Relaxed structures: V2CAs2

Sheets with different numbers of (0001) layers were taken from layered V2CAs2, stacked as in the bulk. Indices refer to the conventional cell of the ordered crystal (R-3m). Each sheet stands free in vacuum, and its atoms and in-plane lattice relaxed.

V2CAs2 (R-3m), relaxed in rVV10 (Quantum ESPRESSO):
{"group": "R-3m", "cell": {"a": 3.015, "c": 29.172}, "sites": [["As", "6c", 0, 0, 0.2276], ["C", "3a", 0, 0, 0], ["V", "6c", 0, 0, 0.3708]]}

A sheet of V2CAs2 (R-3m), 1 layer, relaxed in r2SCAN+D3(BJ) (our DFT code):
5
Lattice="2.9667 0 0 -1.4833 2.5692 0 0 0 19.1628" pbc="T T F"
As 1.483 0.856 6.557
V 0 1.713 8.488
C 0 0 9.581
V 1.483 0.856 10.675
As 0 1.713 12.606

A sheet of V2CAs2 (R-3m), 1 layer, relaxed in rVV10 (Quantum ESPRESSO):
5
Lattice="3.0115 0 0 -1.5057 2.608 0 0 0 19.1628" pbc="T T F"
As 1.506 0.869 6.496
V 0 1.739 8.489
C 0 0 9.581
V 1.506 0.869 10.674
As 0 1.739 12.666

A sheet of V2CAs2 (R-3m), 2 layers, relaxed in r2SCAN+D3(BJ) (our DFT code):
10
Lattice="2.966 0 0 -1.483 2.5686 0 0 0 28.8927" pbc="T T F"
As 1.483 0.856 6.64
V 0 1.712 8.573
C 0 0 9.666
V 1.483 0.856 10.758
As 0 1.712 12.69
As 0 0 16.203
V 1.483 0.856 18.134
C 0 1.712 19.227
V 0 0 20.319
As 1.483 0.856 22.252

A sheet of V2CAs2 (R-3m), 2 layers, relaxed in rVV10 (Quantum ESPRESSO):
10
Lattice="3.0132 0 0 -1.5066 2.6095 0 0 0 28.8927" pbc="T T F"
As 1.507 0.87 6.491
V 0 1.74 8.482
C 0 0 9.575
V 1.507 0.87 10.667
As 0 1.74 12.661
As 0 0 16.232
V 1.507 0.87 18.225
C 0 1.74 19.318
V 0 0 20.411
As 1.507 0.87 22.402
